Relaxed point defects in Bi2CdO4 (I41/amd)

Each is one defect in a periodic cell, named by the atoms that it adds and removes. Nearby atoms may have rearranged, and its site needn't be the most stable one. Unless it was free, the lattice is the bulk crystal's, which may come from another functional.

One interstitial O atom (Bi32Cd16O65, charge -2), loosely relaxed in r2SCAN:
113
Lattice="-7.2884 -7.2884 -4.6655 7.2884 -7.2884 4.6655 -14.5768 0 9.331" pbc="T T T"
Bi -7.312 -5.686 -2.594
O -7.239 -7.589 -1.744
O -4.357 -8.68 -1.238
Bi -2.242 -8.588 -1.174
O -5.719 -5.18 -1.202
O -2.273 -6.482 -1.09
O -3.364 -3.645 -0.528
Bi -5.198 -10.933 -0.245
Cd -8.834 -7.337 -0.049
Cd -5.661 -7.303 -0.011
Bi -5.296 -3.645 0.254
O -3.305 -10.933 0.616
O -2.235 -13.866 1.098
O -8.774 -9.387 1.134
O -12.339 -8.051 1.093
O -2.236 -8.003 1.099
Bi -2.318 -5.883 1.129
Bi -2.315 -1.409 1.129
O -5.695 -12.471 1.18
O -5.696 -9.395 1.18
O -10.112 -6.011 1.185
Bi -12.222 -5.927 1.204
O -4.422 -5.882 1.227
O -4.421 -1.407 1.225
O -7.223 -7.009 1.731
Bi -0.025 -8.892 2.073
Cd -10.911 -9.306 2.345
Cd -3.595 -12.525 2.359
Cd -3.597 -9.342 2.361
Bi -7.277 -8.892 2.608
O -10.461 -3.646 2.654
O -14.561 -7.028 2.939
O 0.047 -6.991 2.925
O -11.646 -6.024 3.426
O -2.895 -5.857 3.417
O 2.931 -5.896 3.424
Bi -9.541 -5.799 3.38
O -2.897 -1.432 3.416
O -1.527 -12.499 3.507
O -13.021 -9.405 3.507
O -1.528 -9.372 3.507
O 1.569 -9.4 3.462
O -9.488 -8.058 3.545
Bi -5.008 -5.959 3.506
Bi 5.047 -5.992 3.489
Bi -5.01 -1.331 3.503
O -5.009 -13.807 3.574
O -5.009 -8.06 3.576
O 5.015 -8.098 3.575
O -10.62 -10.933 4.092
O -3.919 -10.936 4.102
Bi -12.268 -3.646 4.247
Bi -2.034 -3.647 4.392
Cd -1.545 -7.244 4.618
Cd -16.142 -7.269 4.66
Cd -12.972 -7.311 4.668
Cd 1.629 -7.274 4.652
Bi -12.514 -10.933 4.939
Bi -2.079 -10.935 5.072
O -3.888 -3.646 5.327
O -10.586 -3.645 5.477
Bi -9.541 -13.259 5.747
Bi -9.542 -8.61 5.744
O -19.568 -6.537 5.744
Bi -19.523 -8.652 5.829
O -9.464 -6.51 5.77
O -5.047 -6.527 5.76
O -16.096 -5.175 5.832
O -13.002 -5.222 5.753
O -1.486 -5.193 5.8
O -13.003 -2.068 5.752
O -9.466 -0.782 5.772
O -11.656 -13.206 5.901
O -17.41 -8.654 5.914
O -11.656 -8.664 5.9
Bi -4.934 -8.652 5.872
O -2.821 -8.571 5.852
O 0.068 -7.571 6.396
O -14.583 -7.569 6.451
Bi -7.296 -5.67 6.727
Bi -7.297 -1.623 6.726
Cd -10.902 -5.264 7.005
Cd -3.62 -5.273 7.014
Cd -18.209 -5.221 6.977
Cd -10.903 -2.028 7.007
Bi -14.486 -5.631 7.211
Bi -14.486 -1.662 7.212
Bi 0.013 -5.688 7.273
O -7.268 -7.554 7.604
Bi -2.249 -8.782 8.047
O -10.137 -13.169 8.1
O -10.136 -8.701 8.098
O -4.353 -8.553 8.093
Bi -12.236 -13.229 8.166
Bi -12.233 -8.642 8.167
O -12.279 -6.519 8.231
O -2.196 -6.523 8.212
O -8.822 -5.178 8.19
O -5.732 -5.172 8.172
O -8.824 -2.116 8.19
O -12.28 -0.775 8.233
O -11.224 -3.65 8.9
Bi -9.272 -10.934 9.039
Cd -8.85 -7.313 9.323
Cd -5.683 -7.269 9.334
Bi -9.286 -3.647 9.639
O -11.177 -10.933 9.9
O -12.28 -8.041 10.41
O -8.807 -9.403 10.496
Bi -12.233 -5.924 10.488
O -10.12 -5.929 10.576
O -7.294 -7.011 11.12
Cd -10.921 -9.358 11.642

One interstitial O atom (Bi32Cd16O65, charge -1, atomic moments summing to 0.9 μB), loosely relaxed in r2SCAN:
113
Lattice="-7.2884 -7.2884 -4.6655 7.2884 -7.2884 4.6655 -14.5768 0 9.331" pbc="T T T"
Bi -7.291 -5.667 -2.572
O -7.249 -7.567 -1.72
O -4.355 -8.677 -1.235
Bi -2.242 -8.6 -1.176
O -5.704 -5.181 -1.181
O -2.241 -6.493 -1.092
O -3.347 -3.646 -0.536
Bi -5.203 -10.934 -0.255
Cd -8.834 -7.345 -0.032
Cd -5.665 -7.301 0.003
Bi -5.266 -3.645 0.27
O -3.32 -10.933 0.626
O -2.214 -13.846 1.109
O -8.778 -9.395 1.148
O -12.345 -8.07 1.095
O -2.214 -8.022 1.11
Bi -2.296 -5.902 1.147
Bi -2.295 -1.389 1.147
O -5.71 -12.48 1.165
O -5.711 -9.387 1.166
Bi -12.245 -5.952 1.21
O -10.13 -6.032 1.185
O -4.403 -5.9 1.229
O -4.402 -1.39 1.228
O -7.246 -7.011 1.767
Bi -0.002 -8.911 2.094
Cd -3.608 -12.539 2.341
Cd -10.915 -9.328 2.337
Cd -3.609 -9.328 2.342
O -10.492 -3.646 2.488
Bi -7.268 -12.957 2.613
Bi -7.268 -8.911 2.613
O -14.55 -7.022 2.927
O 0.038 -7.013 2.947
O -11.637 -6.007 3.436
Bi -9.522 -5.907 3.389
O -2.883 -5.858 3.419
O 2.932 -5.899 3.428
O -2.883 -1.432 3.419
O -13.022 -9.406 3.503
O 1.585 -9.398 3.484
Bi -4.998 -5.952 3.502
Bi 5.047 -5.98 3.488
Bi -4.999 -1.338 3.5
O -5.004 -13.811 3.579
O -1.527 -12.47 3.553
O -1.526 -9.399 3.553
O -9.491 -8.087 3.553
O -5.004 -8.056 3.58
O 5.048 -8.088 3.574
O -10.629 -10.934 4.089
O -3.979 -10.934 4.052
Bi -12.282 -3.646 4.306
Bi -2.019 -3.646 4.39
Cd -16.134 -7.27 4.65
Cd -1.546 -7.236 4.634
Cd -12.965 -7.31 4.66
Cd 1.624 -7.276 4.667
Bi -12.523 -10.934 4.938
Bi -2.174 -10.934 5.044
O -3.888 -3.646 5.297
O -10.543 -3.646 5.43
O -12.997 -5.184 5.75
Bi -9.544 -13.238 5.778
Bi -19.525 -8.648 5.828
Bi -9.545 -8.633 5.776
O -19.603 -6.532 5.751
O -9.466 -6.531 5.762
O -5.054 -6.509 5.761
O -16.099 -5.181 5.824
O -1.49 -5.185 5.814
O -12.995 -2.108 5.751
O -9.468 -0.763 5.763
O -11.661 -13.201 5.901
O -11.661 -8.669 5.901
O -17.411 -8.643 5.911
Bi -4.955 -8.626 5.876
O -2.839 -8.55 5.851
O -14.551 -7.553 6.424
O 0.045 -7.569 6.433
Bi -7.285 -5.67 6.719
Bi -7.286 -1.622 6.72
Cd -10.885 -5.264 7.005
Cd -3.625 -5.252 7.004
Cd -18.204 -5.232 6.983
Cd -10.886 -2.03 7.006
Bi -14.503 -5.629 7.213
Bi -14.503 -1.662 7.214
O -7.258 -7.559 7.592
O -10.149 -13.173 8.099
O -10.148 -8.696 8.099
Bi -2.232 -8.674 8.056
O -4.347 -8.571 8.102
Bi -12.254 -13.235 8.152
Bi -12.253 -8.634 8.153
O -12.282 -6.513 8.224
O -2.2 -6.494 8.219
O -8.818 -5.183 8.182
O -5.733 -5.174 8.168
O -8.819 -2.11 8.182
O -12.283 -0.779 8.226
O -11.209 -3.649 8.853
Bi -9.29 -10.934 9.039
Cd -8.844 -7.311 9.314
Cd -5.675 -7.27 9.326
Bi -9.284 -3.647 9.623
O -11.181 -10.933 9.92
O -12.315 -8.046 10.416
O -8.808 -9.399 10.489
Bi -12.236 -5.929 10.489
O -10.123 -5.94 10.575
O -7.261 -7.027 11.091
Cd -10.915 -9.347 11.648

One interstitial Cd atom (Bi32Cd17O64, charge +2), relaxed in r2SCAN:
113
Lattice="-7.2884 -7.2884 -4.6655 7.2884 -7.2884 4.6655 -14.5768 0 9.331" pbc="T T T"
O -7.484 -7.698 -2.468
O -10.122 -8.554 -1.177
O -4.464 -8.556 -1.242
O -5.849 -5.39 -1.208
Bi -2.333 -8.653 -1.137
O -2.149 -6.546 -1.143
O -3.527 -3.687 -0.79
Bi -5.225 -10.708 -0.306
Cd -5.588 -7.185 0.145
Cd -8.972 -7.147 0.1
Bi -5.334 -3.683 0.259
O -3.336 -10.957 0.465
O -5.895 -12.34 1.032
O -2.434 -8.035 1.042
O -12.14 -8.02 1.138
O -8.898 -9.316 1.213
O -5.689 -9.297 1.186
Bi -2.243 -5.927 1.165
O -10.26 -5.652 1.241
Bi -12.386 -5.94 1.261
O -4.386 -5.668 1.318
Bi -2.145 -1.394 1.295
O -4.333 -1.998 1.458
O -7.314 -6.968 1.603
Bi 0.011 -12.931 1.953
Bi -0.035 -8.898 2.127
O -0.021 -6.773 2.22
Cd -3.772 -12.49 2.367
Cd 3.682 -9.288 2.412
Cd -3.693 -9.21 2.444
Cd -10.861 -9.233 2.467
Bi -7.281 -8.777 2.643
O -14.596 -6.929 2.635
O -1.571 -12.611 3.365
O -2.739 -6.104 3.398
O 2.703 -6.142 3.396
O -11.754 -5.977 3.42
O -5.257 -13.945 3.473
O -13.03 -9.305 3.522
O -1.562 -9.16 3.58
O 1.495 -9.194 3.579
O 5.222 -8.019 3.601
O -9.394 -7.893 3.592
O -5.248 -7.945 3.604
Bi -4.839 -5.855 3.635
Bi 4.806 -5.916 3.626
Bi -9.642 -5.773 3.578
Bi -4.95 -1.524 3.699
O -3.878 -10.917 3.896
O -10.618 -10.884 3.98
Cd -0.005 -5.907 4.147
Bi -12.632 -3.632 4.409
Bi -2.034 -3.438 4.396
Cd -16.169 -7.327 4.714
Cd -12.925 -7.329 4.756
Bi -2.043 -10.973 4.893
Bi -12.47 -10.911 4.952
O -10.621 -3.59 4.973
O -3.994 -3.531 5.036
Cd -2.139 -7.473 5.12
Cd 2.1 -7.513 5.102
O 4.299 -6.755 5.695
O -4.389 -6.655 5.737
O -19.513 -6.472 5.726
Bi -19.633 -8.588 5.789
O -9.584 -6.402 5.785
O -16.108 -5.155 5.818
O -12.963 -5.173 5.849
O -1.529 -5.09 5.768
O -9.693 -0.801 5.806
Bi -9.439 -13.289 5.94
O -11.574 -12.994 5.9
O -17.503 -8.779 5.884
O -11.566 -8.774 5.887
Bi -9.455 -8.537 5.882
O -12.994 -2.146 5.879
O -0.01 -7.402 6.016
O -3.031 -9.236 6.103
Bi -5.174 -8.606 6.06
O -14.571 -7.549 6.301
Bi -7.294 -5.544 6.742
Bi -7.258 -1.64 6.734
Cd -18.18 -5.25 6.969
Cd -10.973 -5.271 7.074
Cd -10.997 -2.034 7.08
O -7.095 -7.567 7.156
Cd -3.503 -5.239 7.164
Bi -14.567 -5.701 7.268
Bi -0.013 -5.737 7.334
O -10.076 -13.275 8.082
O -10.054 -8.533 8.089
O -5.698 -5.198 8.149
Bi -12.193 -13.098 8.215
Bi -12.17 -8.727 8.233
O -4.463 -8.515 8.171
O -2.006 -6.713 8.158
O -12.41 -6.603 8.214
O -8.738 -5.266 8.245
O -8.77 -2.069 8.176
O -12.4 -0.667 8.227
Bi -2.375 -8.87 8.372
O -11.142 -3.658 8.64
Bi -9.237 -10.912 9.045
Cd -5.636 -7.171 9.449
Cd -8.96 -7.223 9.493
O -11.228 -10.967 9.636
Bi -9.307 -3.616 9.637
O -12.151 -8.091 10.388
O -8.88 -9.405 10.535
Bi -12.344 -5.975 10.494
O -10.204 -5.727 10.656
O -7.266 -7.028 10.961
Bi -7.3 -8.863 11.96

One interstitial Bi atom (Bi33Cd16O64, charge +5), loosely relaxed in r2SCAN:
113
Lattice="-7.2884 -7.2884 -4.6655 7.2884 -7.2884 4.6655 -14.5768 0 9.331" pbc="T T T"
Bi -7.05 -8.272 -2.861
O -4.517 -8.828 -1.295
O -7.346 -6.997 -1.291
O -5.66 -4.996 -1.345
O -2.558 -6.508 -1.078
Bi -2.423 -8.624 -1.046
Bi -5.262 -11.001 -0.3
O -3.518 -3.401 -0.264
Cd -5.464 -7.127 -0.073
Cd -9.252 -7.044 -0.035
Bi -5.558 -3.599 0.25
O -3.519 -10.867 0.81
Bi -2.712 -1.707 0.825
O -1.067 -14.181 0.873
O -5.857 -9.215 1.125
O -2.534 -7.924 1.137
O -8.884 -9.333 1.18
O -12.122 -8.022 1.189
Bi -2.476 -5.817 1.176
O -10.264 -5.618 1.32
O -4.594 -5.647 1.279
Bi -12.374 -5.936 1.391
O -7.522 -6.56 1.547
Bi -14.377 -8.936 1.998
Bi -0.071 -8.719 2.015
Bi -0.217 -12.439 2.08
Bi -7.353 -8.406 2.306
Cd -3.812 -9.166 2.427
Cd -3.986 -12.296 2.505
Cd -10.821 -9.335 2.459
Bi -7.41 -12.891 2.622
O -14.393 -7.065 2.94
O -0.04 -6.856 2.943
O -1.895 -12.297 3.358
O -1.6 -9.281 3.448
O 1.443 -9.328 3.418
O -3.038 -5.94 3.407
O 2.987 -5.611 3.394
O -2.913 -1.379 3.424
O -12.913 -9.433 3.542
O -5.655 -7.905 3.546
O -11.578 -6.088 3.534
O -9.044 -8.047 3.57
O 4.565 -8.036 3.563
Bi -9.491 -5.835 3.554
Bi -5.112 -5.73 3.65
Bi -5.018 -1.265 3.592
O -5.135 -13.725 3.73
O -10.566 -10.985 4.066
O -4.105 -10.603 4.181
Bi -12.514 -3.683 4.369
Bi -2.094 -3.593 4.363
Cd -16.006 -7.35 4.543
Cd 1.622 -7.162 4.477
Cd -1.605 -7.194 4.637
Cd -12.904 -7.358 4.756
Bi -12.441 -10.946 4.95
Bi -2.157 -10.734 4.942
O -10.61 -3.778 5.23
O -3.991 -3.647 5.203
Bi -9.527 -13.254 5.737
O -9.492 -6.616 5.732
O -4.998 -6.57 5.732
O -13.047 -2.073 5.718
O -9.161 -0.757 5.677
O -2.92 -8.611 5.821
O -20.009 -7.057 5.769
O -16.081 -5.407 5.806
O 1.436 -5.278 5.816
O -1.602 -5.133 5.798
O -11.575 -8.774 5.907
O -17.123 -8.745 5.9
Bi -5.06 -8.714 5.91
O -13.05 -5.138 5.887
Bi -9.435 -8.709 6.021
O 2.629 -8.475 5.952
O -14.321 -7.667 6.572
O -0.315 -7.572 6.639
Bi -7.232 -5.736 6.679
Cd -18.382 -5.555 6.743
Cd -10.6 -2.107 6.7
Cd -10.865 -5.299 6.944
Cd -3.682 -5.199 6.953
Bi -14.537 -1.786 7.188
Bi -14.542 -5.73 7.283
O -7.238 -7.667 7.507
Bi -2.097 -8.578 7.932
Bi -12.252 -13.456 8.021
O -4.331 -8.848 8.034
O -10.146 -13.19 8.112
O -10.153 -8.756 8.123
Bi -12.333 -8.608 8.059
O -8.792 -5.339 8.102
O -8.653 -2.226 8.055
O -11.903 -0.981 8.084
O -12.202 -6.494 8.214
O -2.414 -6.51 8.238
O -5.761 -5.226 8.184
O -10.903 -3.671 8.823
Bi -9.323 -11.121 9.083
Cd -5.592 -7.363 9.176
Cd -8.796 -7.44 9.314
Bi -8.904 -3.771 9.505
O -11.206 -11.131 9.99
Bi -11.744 -1.979 9.99
O -12.414 -7.997 10.408
Bi -12.189 -5.907 10.413
O -10.051 -6.018 10.528
O -8.842 -9.508 10.552
O -4.362 -6.154 10.569
O -7.384 -7.086 11.281
Cd -11.105 -9.47 11.521
Bi -9.431 -6.035 12.617

One interstitial Bi atom (Bi33Cd16O64, charge +3), loosely relaxed in r2SCAN:
113
Lattice="-7.2884 -7.2884 -4.6655 7.2884 -7.2884 4.6655 -14.5768 0 9.331" pbc="T T T"
Bi -7.167 -5.772 -2.64
O -7.167 -7.607 -1.636
O -4.115 -8.961 -1.248
O -2.395 -6.519 -1.232
O -5.548 -5.22 -1.241
O -8.653 -5.211 -1.123
Bi -4.971 -10.818 -0.287
Cd -5.437 -7.405 -0.237
Cd -8.819 -7.251 -0.121
O -3.214 -3.76 -0.003
Bi -5.273 -3.703 0.27
O -3.273 -11.025 0.849
Bi -2.269 -5.766 0.881
O -1.798 -7.987 0.978
Bi -12.16 -5.715 1.024
O -2.124 -13.942 1.105
O -8.578 -9.145 1.106
O -12.514 -7.868 1.059
Bi -2.355 -1.503 1.122
O -5.614 -9.263 1.2
O -4.317 -6.207 1.215
O -10.06 -6.048 1.255
O -4.467 -1.436 1.323
Bi 0.058 -9.008 2.04
Bi -14.66 -8.768 2.017
Cd -3.425 -9.195 2.112
Cd -3.415 -12.609 2.407
Cd -11.184 -9.037 2.48
O -6.957 -6.893 2.536
Bi -7.162 -8.964 2.674
O -14.677 -6.956 3.041
O -2.521 -5.741 3.19
Bi -5.013 -6.077 3.338
O -1.585 -9.557 3.449
O 1.77 -9.512 3.427
O 0.035 -7.339 3.437
Bi 5.158 -6.061 3.407
O -11.622 -5.753 3.409
O 3.004 -5.679 3.38
O -5.029 -13.706 3.455
O -13.182 -9.339 3.536
O -9.546 -8.104 3.54
Bi -9.491 -5.972 3.482
O -3.011 -1.392 3.535
Bi -5.293 -1.232 3.49
O 4.766 -8.15 3.619
O -4.443 -8.057 3.71
Bi -0.31 -5.312 3.747
O -3.879 -11.242 4.329
Bi -12.551 -3.622 4.337
O -10.757 -10.88 4.371
Cd -2.164 -7.58 4.485
Cd 2.1 -7.393 4.469
Cd -16.345 -7.169 4.481
Bi -2.374 -3.197 4.508
Cd -13.03 -7.147 4.558
Bi -1.935 -11.007 5.011
Bi -12.735 -10.864 4.995
O -10.715 -3.583 5.315
O 1.193 -5.448 5.456
O -1.464 -5.557 5.561
Bi -19.436 -8.825 5.703
O -19.692 -6.666 5.705
O -9.469 -6.601 5.726
O -16.095 -5.208 5.734
O -3.999 -3.453 5.723
Bi -9.756 -12.994 5.757
Bi -9.705 -8.738 5.766
O -17.324 -8.578 5.829
O -5.155 -6.548 5.781
O -13.092 -5.176 5.775
O -9.503 -0.542 5.759
O -11.865 -13.221 5.882
O -11.816 -8.488 5.851
O -2.893 -8.872 6.027
Bi -5.024 -8.652 5.963
Bi -7.359 -5.665 6.676
O -14.546 -7.567 6.806
Cd -18.255 -5.3 6.771
Cd -10.909 -5.26 6.821
Cd -10.934 -1.929 6.813
Cd -3.861 -5.214 7.094
O -0.051 -7.787 7.238
Bi -0.07 -5.713 7.248
Bi -14.616 -5.531 7.239
Bi -14.62 -1.725 7.255
O -7.329 -7.528 7.626
O -10.34 -12.992 8.03
O -10.327 -8.808 8.036
Bi -16.526 -8.574 7.967
Bi -12.482 -8.498 8.032
O -8.997 -2.151 8.018
Bi -12.486 -13.318 8.091
O -4.431 -8.601 8.11
O -8.982 -5.159 8.072
Bi -2.218 -8.54 8.203
O -12.191 -6.399 8.206
O -2.341 -6.382 8.158
O -5.893 -5.092 8.204
O -12.251 -0.871 8.206
Bi -9.392 -10.895 8.969
Cd -8.999 -7.351 9.126
Cd -5.805 -7.277 9.301
O -11.276 -3.67 9.261
Bi -9.212 -3.614 9.542
O -11.208 -10.905 9.984
Bi -12.158 -5.717 10.335
O -8.838 -9.295 10.414
O -5.846 -9.332 10.434
O -12.636 -7.887 10.412
O -10.097 -6.119 10.563
Cd -11.002 -9.169 11.37
O -7.326 -6.98 11.504

One interstitial Bi atom (Bi33Cd16O64, charge +2, atomic moments summing to 0.7 μB), relaxed in r2SCAN:
113
Lattice="-7.2884 -7.2884 -4.6655 7.2884 -7.2884 4.6655 -14.5768 0 9.331" pbc="T T T"
Bi -7.171 -5.746 -2.64
O -7.167 -7.606 -1.693
O -2.382 -6.529 -1.253
O -4.12 -8.953 -1.236
O -10.295 -8.436 -1.216
O -5.579 -5.221 -1.222
O -8.668 -5.234 -1.118
Bi -4.998 -10.826 -0.303
Cd -5.476 -7.412 -0.239
Cd -8.777 -7.25 -0.079
O -3.218 -3.802 -0.111
Bi -5.252 -3.679 0.272
O -3.292 -11.034 0.829
Bi -2.276 -5.784 0.879
O -8.761 -9.187 1.041
O -1.829 -7.996 0.957
Bi -12.15 -5.714 1.047
O -2.137 -13.878 1.09
O -12.484 -7.858 1.06
O -5.672 -9.29 1.16
O -4.325 -6.238 1.205
Bi -2.357 -1.413 1.152
O -10.049 -6.021 1.292
O -4.487 -1.398 1.269
Bi 0.045 -8.962 2.038
Bi -14.605 -8.78 2.035
Cd -3.459 -9.212 2.089
Cd -3.441 -12.589 2.426
Cd -11.105 -9.042 2.448
O -6.986 -6.964 2.425
Bi -7.316 -9.036 2.571
O -14.636 -6.958 3.043
O -2.554 -5.751 3.168
Bi -5.065 -6.136 3.291
O -1.59 -9.589 3.419
O 1.754 -9.499 3.431
O -0.011 -7.285 3.368
Bi 5.148 -6.023 3.418
O 3.017 -5.696 3.395
Bi -5.286 -1.18 3.449
O -5.092 -13.638 3.466
Bi -9.491 -5.96 3.518
O -11.61 -5.776 3.452
O -13.106 -9.332 3.555
O -9.516 -8.1 3.571
O 4.829 -8.12 3.607
O -4.414 -8.085 3.713
Bi -0.444 -5.164 3.791
Bi -2.698 -3.202 4.273
O -3.869 -11.229 4.354
Bi -12.538 -3.63 4.355
O -10.686 -10.904 4.461
Cd -2.111 -7.609 4.459
Cd 1.969 -7.338 4.476
Cd -16.301 -7.17 4.501
Cd -13.015 -7.168 4.607
Bi -1.913 -11.014 5.006
Bi -12.688 -10.882 4.996
O -10.687 -3.593 5.315
O 1.14 -5.373 5.479
O -1.521 -5.691 5.593
Bi -19.442 -8.792 5.69
O -19.689 -6.638 5.702
O -16.087 -5.198 5.744
Bi -9.714 -13.029 5.761
Bi -9.674 -8.734 5.804
O -17.335 -8.564 5.83
O -9.462 -6.597 5.756
O -5.187 -6.607 5.79
O -13.067 -5.176 5.807
O -4.041 -3.495 5.827
O -13.103 -2.064 5.796
O -9.456 -0.585 5.776
O -11.816 -13.271 5.899
Bi -4.999 -8.708 5.921
O -11.784 -8.506 5.893
O -2.87 -8.894 6.024
O -14.537 -7.568 6.742
Bi -7.314 -5.686 6.694
Cd -18.26 -5.273 6.809
Cd -10.897 -1.954 6.849
Cd -10.891 -5.243 6.868
Cd -3.812 -5.278 7.043
O -0.041 -7.786 7.213
Bi -0.118 -5.706 7.248
Bi -14.611 -5.549 7.244
Bi -14.61 -1.699 7.264
O -7.335 -7.543 7.656
O -10.311 -12.986 8.049
Bi -16.55 -8.587 7.965
Bi -12.449 -13.302 8.081
O -10.304 -8.785 8.077
O -4.422 -8.658 8.105
Bi -12.449 -8.502 8.058
O -8.941 -5.143 8.09
O -8.943 -2.128 8.06
Bi -2.221 -8.583 8.207
O -12.197 -6.401 8.222
O -2.36 -6.431 8.194
O -5.831 -5.127 8.213
O -12.224 -0.85 8.209
Bi -9.381 -10.893 8.985
Cd -8.967 -7.33 9.188
O -11.264 -3.639 9.174
Cd -5.773 -7.304 9.308
Bi -9.216 -3.614 9.564
O -11.207 -10.898 9.985
O -8.832 -9.308 10.443
O -12.578 -7.878 10.43
Bi -12.169 -5.727 10.361
O -10.086 -6.046 10.559
Cd -10.986 -9.187 11.428
O -7.298 -6.978 11.421

O in place of one Cd atom (Bi32Cd15O65, charge +2, atomic moments summing to 1.7 μB), loosely relaxed in r2SCAN:
112
Lattice="-7.2884 -7.2884 -4.6655 7.2884 -7.2884 4.6655 -14.5768 0 9.331" pbc="T T T"
Bi -5.291 -8.385 -3.36
Cd -3.616 -5.204 -2.231
O -6.999 -7.607 -2.084
O -4.213 -8.441 -1.474
Bi -2.05 -8.442 -1.142
O -8.74 -5.385 -1.078
O -5.709 -5.197 -1.11
O -2.137 -6.354 -0.977
O -3.355 -3.514 -0.464
Bi -5.235 -11.022 -0.297
Cd -8.881 -7.38 0.014
Cd -5.566 -7.284 -0.007
Bi -5.267 -3.622 0.327
O -3.316 -11.127 0.503
O -2.221 -13.818 1.12
O -8.719 -9.45 1.06
O -5.581 -9.378 1.097
O -12.403 -8.16 1.105
O -2.236 -8.071 1.06
Bi -2.32 -1.408 1.06
O -5.788 -12.472 1.157
Bi -12.375 -5.983 1.214
O -10.22 -6.045 1.246
O -4.425 -1.324 1.213
O -4.353 -5.884 1.288
Bi -2.222 -5.948 1.348
O -7.201 -7.079 1.667
Bi -14.411 -8.789 1.941
Bi 0.058 -12.846 2.07
Bi 0.008 -8.934 2.059
Cd -10.874 -9.378 2.263
Cd -3.591 -9.433 2.324
Cd -3.678 -12.648 2.366
Cd 3.562 -9.246 2.384
Bi -7.177 -8.974 2.522
O -14.354 -6.827 2.534
O -0.138 -7.041 2.919
Bi -9.594 -5.977 3.431
O -11.71 -5.86 3.435
O 2.828 -5.886 3.388
Bi -4.973 -1.41 3.41
O -2.856 -1.448 3.388
O -1.554 -9.518 3.483
O 1.499 -9.385 3.545
O -9.544 -8.089 3.481
Bi -5.036 -6.04 3.476
O -2.92 -6.037 3.513
O -5.098 -13.9 3.575
O -13.221 -9.291 3.616
O -5.047 -8.15 3.573
O 4.96 -7.961 3.578
O -16.225 -9 3.74
Bi 4.926 -5.818 3.682
O -3.902 -11.057 4.004
O -10.693 -10.826 4.082
Bi -12.653 -3.675 4.432
Bi -2.038 -3.735 4.385
Cd 1.518 -7.277 4.628
Cd -13.126 -7.228 4.608
O -16.35 -8.012 4.688
Cd -1.641 -7.428 4.732
Bi -2.048 -11.044 4.937
Bi -12.59 -10.937 4.917
O -3.913 -3.671 5.282
O -10.752 -3.605 5.277
Bi -9.657 -8.731 5.698
O -17.205 -8.406 5.669
O -9.477 -6.603 5.714
O -19.605 -6.333 5.713
Bi -9.567 -13.236 5.837
O -5.083 -6.61 5.793
O -13.112 -5.335 5.816
O -11.699 -13.21 5.885
Bi -5.035 -8.718 5.87
O -11.77 -8.562 5.888
O -1.585 -5.244 5.86
O -13.149 -2.164 5.892
O -9.601 -0.788 5.852
O -2.924 -8.829 5.956
O -16.122 -5.041 6.025
O -0.007 -7.626 6.385
Bi -7.224 -5.737 6.661
Cd -10.886 -5.265 6.861
Cd -3.645 -5.29 6.997
Cd -11.104 -2.011 7.024
O -14.475 -7.625 7.222
Bi -0.042 -5.752 7.281
Bi -14.582 -5.526 7.408
O -7.275 -7.578 7.608
O -10.242 -12.676 8.019
O -10.164 -9.003 8.026
Bi -12.36 -13.079 8.095
O -4.489 -8.742 8.138
Bi -12.413 -8.612 8.075
O -8.789 -5.167 8.113
O -5.704 -5.138 8.097
O -2.284 -6.602 8.246
O -12.375 -0.6 8.213
Bi -2.381 -8.727 8.26
O -11.962 -6.571 8.291
O -11.192 -3.67 8.642
Bi -9.478 -10.906 9.189
Cd -8.97 -7.347 9.196
Cd -5.73 -7.293 9.34
Bi -9.423 -3.929 9.66
O -11.307 -10.873 10.123
Bi -12.314 -5.934 10.416
O -8.917 -9.234 10.505
O -12.468 -8.018 10.455
O -10.179 -5.815 10.5
O -7.31 -6.91 10.998
Bi -7.368 -8.754 11.942
